Relaxed point defects in CsYHgSe3 (Cmcm)

Each is one defect in a periodic cell, named by the atoms that it adds and removes. Nearby atoms may have rearranged, and its site needn't be the most stable one. Unless it was free, the lattice is the bulk crystal's, which may come from another functional.

One interstitial H atom (Cs8HHg8Se24Y8, charge +1), relaxed in r2SCAN+rVV10:
49
Lattice="6.3556 7.9164 0 4.2371 0 11.0448 10.5926 -7.9164 0" pbc="T T T"
Y 4.216 -0.028 0.004
Y 8.479 -0.016 0.009
Se 8.484 -5.969 0.424
Se 2.126 1.92 0.405
Se 6.345 1.912 0.392
Se 10.584 1.921 0.464
Cs 10.621 -3.841 2.604
Cs 14.829 -3.847 2.711
Hg 6.319 0.772 2.715
Hg 14.889 0.798 2.745
Cs 6.32 -3.888 2.767
Se 4.214 -0.964 2.751
Se 8.432 -0.969 2.759
Se 12.767 -0.921 2.77
Se 16.972 -0.948 2.757
Hg 2.122 0.81 2.75
Hg 10.587 0.753 2.775
Cs 8.465 4.034 2.756
Se 6.28 1.977 5.04
Se 12.716 -5.942 5.08
Se 14.931 2.023 5.069
Se 10.589 1.739 5.166
Y 4.183 -0.009 5.516
Y 17.005 0.003 5.517
Y 8.253 0.056 5.478
Y 12.937 0.096 5.485
Se 6.314 -1.974 5.949
Se 10.605 -1.822 5.872
Se 14.855 -1.939 5.954
Se 8.464 5.96 5.959
H 10.617 -3.285 6.101
Hg 6.316 -0.836 8.291
Hg 14.872 -0.775 8.283
Hg 19.062 -0.78 8.285
Hg 10.581 -0.731 8.336
Se 4.242 0.939 8.273
Se 8.439 0.897 8.252
Se 12.721 0.92 8.267
Se 16.964 0.982 8.28
Cs 6.382 3.845 8.291
Cs 10.561 3.829 8.283
Cs 12.793 -4.07 8.382
Cs 14.772 3.827 8.415
Se 10.596 -1.983 10.587
Se 14.853 -1.927 10.605
Se 19.065 -1.935 10.606
Se 12.696 5.955 10.622
Y 16.966 0.012 11.04
Y 10.593 7.906 11.034

One interstitial H atom (Cs8HHg8Se24Y8, charge -1), loosely relaxed in r2SCAN+rVV10:
49
Lattice="6.3556 7.9164 0 4.2371 0 11.0448 10.5926 -7.9164 0" pbc="T T T"
Y 8.448 -0.016 0.026
Y 12.68 -0.023 0.002
Y 4.153 0.234 0.24
Se 1.784 2.088 0.255
Se 8.384 -5.994 0.449
Se 10.589 1.92 0.462
Se 6.493 1.987 0.468
H 4.032 1.488 1.918
Cs 14.915 -3.776 2.732
Se 17.055 -0.875 2.746
Hg 2.283 1.044 2.693
Cs 6.405 -3.928 2.787
Cs 10.556 -3.86 2.78
Se 4.274 -1.216 2.848
Se 8.495 -0.978 2.796
Se 12.711 -0.971 2.776
Hg 6.27 0.65 2.751
Hg 14.876 0.732 2.766
Hg 10.591 0.756 2.787
Cs 8.444 3.989 2.79
Se 12.716 -5.988 5.113
Se 6.333 1.89 5.059
Se 10.598 1.931 5.113
Se 14.827 1.921 5.097
Y 4.231 -0.082 5.478
Y 12.703 -0.01 5.542
Y 16.96 -0.004 5.491
Y 8.459 0.004 5.579
Se 6.373 -1.969 6.025
Se 10.581 -1.943 6.008
Se 14.819 -1.947 5.957
Se 8.429 5.927 5.959
Se 4.181 0.905 8.231
Cs 6.31 3.841 8.203
Cs 12.7 -4.053 8.336
Hg 6.37 -0.754 8.334
Hg 10.552 -0.763 8.337
Hg 14.822 -0.776 8.283
Hg 19.027 -0.809 8.269
Se 8.466 0.995 8.333
Se 12.711 0.951 8.292
Se 16.93 0.952 8.282
Cs 10.609 3.87 8.347
Cs 14.825 3.884 8.38
Se 14.801 -1.953 10.604
Se 19.022 -1.956 10.601
Se 10.509 -1.855 10.675
Se 12.712 6.061 10.674
Y 14.792 -7.894 11.016

One interstitial H atom (Cs8HHg8Se24Y8, atomic moments summing to 0.6 μB), loosely relaxed in r2SCAN+rVV10:
49
Lattice="6.3556 7.9164 0 4.2371 0 11.0448 10.5926 -7.9164 0" pbc="T T T"
Y 8.457 0.031 0.004
Y 12.708 0.005 0.007
Y 6.359 7.867 -0.001
Se 8.48 -6.008 0.406
Se 2.131 1.887 0.418
Se 6.332 1.964 0.446
Se 10.601 1.959 0.456
Cs 10.598 -3.942 2.386
Cs 6.378 -3.842 2.733
Cs 14.802 -3.863 2.808
Se 4.244 -0.97 2.767
Se 16.947 -0.968 2.767
Se 8.472 -0.925 2.755
Se 12.727 -0.933 2.758
Hg 2.127 0.772 2.765
Hg 6.357 0.789 2.76
Hg 10.605 0.793 2.772
Hg 14.836 0.784 2.756
Cs 8.475 4.045 2.797
Se 12.721 -5.994 5.097
Se 6.348 1.91 5.11
Se 10.592 1.867 5.14
Se 14.846 1.939 5.087
Se 10.585 -2.135 5.305
Y 4.223 -0.038 5.528
Y 16.956 -0.004 5.518
Y 8.423 -0.005 5.58
Y 12.759 0.025 5.579
Se 6.358 -1.977 5.985
Se 14.812 -1.945 5.987
Se 8.453 5.953 5.971
H 10.584 -3.118 6.419
Hg 10.613 -0.758 8.092
Hg 6.349 -0.798 8.309
Hg 19.049 -0.788 8.297
Hg 14.84 -0.706 8.279
Se 4.229 0.925 8.288
Se 8.409 0.975 8.308
Se 12.767 1.035 8.309
Se 16.974 0.986 8.277
Cs 10.571 3.842 8.307
Cs 6.337 3.87 8.284
Cs 12.779 -4.046 8.387
Cs 14.831 3.886 8.4
Se 19.047 -1.961 10.618
Se 10.623 -1.903 10.56
Se 14.83 -1.905 10.583
Se 12.714 5.941 10.628
Y 8.498 -0.029 11.04
